Relaxed point defects in IrPt2 (P-3m1)

Each is one defect in a periodic cell, named by the atoms that it adds and removes. Nearby atoms may have rearranged, and its site needn't be the most stable one. Unless it was free, the lattice is the bulk crystal's, which may come from another functional.

One Pt vacancy (Ir16Pt31), relaxed in r2SCAN:
47
Lattice="0 -9.6071 0 -5.5467 -4.8036 6.7193 0 9.6071 -13.4386" pbc="T T T"
Ir 0 0.046 -13.399
Ir 0 4.791 -13.43
Pt -1.342 -0.73 -11.231
Pt -1.34 3.938 -11.233
Pt 0 6.406 -11.225
Pt -1.359 0.81 -8.951
Pt 0 3.18 -8.962
Pt -2.755 -1.591 -8.944
Pt 0 -1.605 -8.932
Pt -2.765 3.195 -8.932
Pt -1.39 5.59 -8.93
Ir -2.804 -4.792 -6.717
Ir 0 -4.787 -6.701
Ir -4.205 -2.426 -6.694
Ir -1.406 -2.405 -6.707
Ir -2.787 -0.018 -6.693
Ir 0 -0.012 -6.72
Ir -4.16 2.401 -6.709
Ir -1.386 2.407 -6.73
Pt -1.409 -5.583 -4.515
Pt -4.204 -5.534 -4.512
Pt -2.88 -3.205 -4.514
Pt 0 -3.209 -4.506
Pt -4.207 -0.866 -4.513
Pt -1.405 -0.824 -4.506
Pt -2.765 1.603 -4.51
Pt 0 1.603 -4.517
Pt -2.792 -6.395 -2.225
Pt 0 -6.392 -2.217
Pt -4.188 -3.994 -2.232
Pt -1.407 -4 -2.21
Pt -2.782 -1.609 -2.213
Pt 0 -1.612 -2.215
Pt -4.157 0.787 -2.21
Pt -1.381 0.804 -2.212
Ir -2.743 -9.596 0.002
Ir -4.141 -7.208 0.012
Ir -1.342 -7.23 0.026
Ir -2.76 -4.822 0.026
Ir -4.16 -2.397 -0.011
Ir -1.386 -2.403 0.011
Pt -4.138 -10.386 2.204
Pt -2.666 -8.008 2.206
Pt -4.142 -5.628 2.214
Pt -2.781 -3.201 2.209
Pt -4.139 -8.803 4.509
Pt -4.166 -3.999 4.507
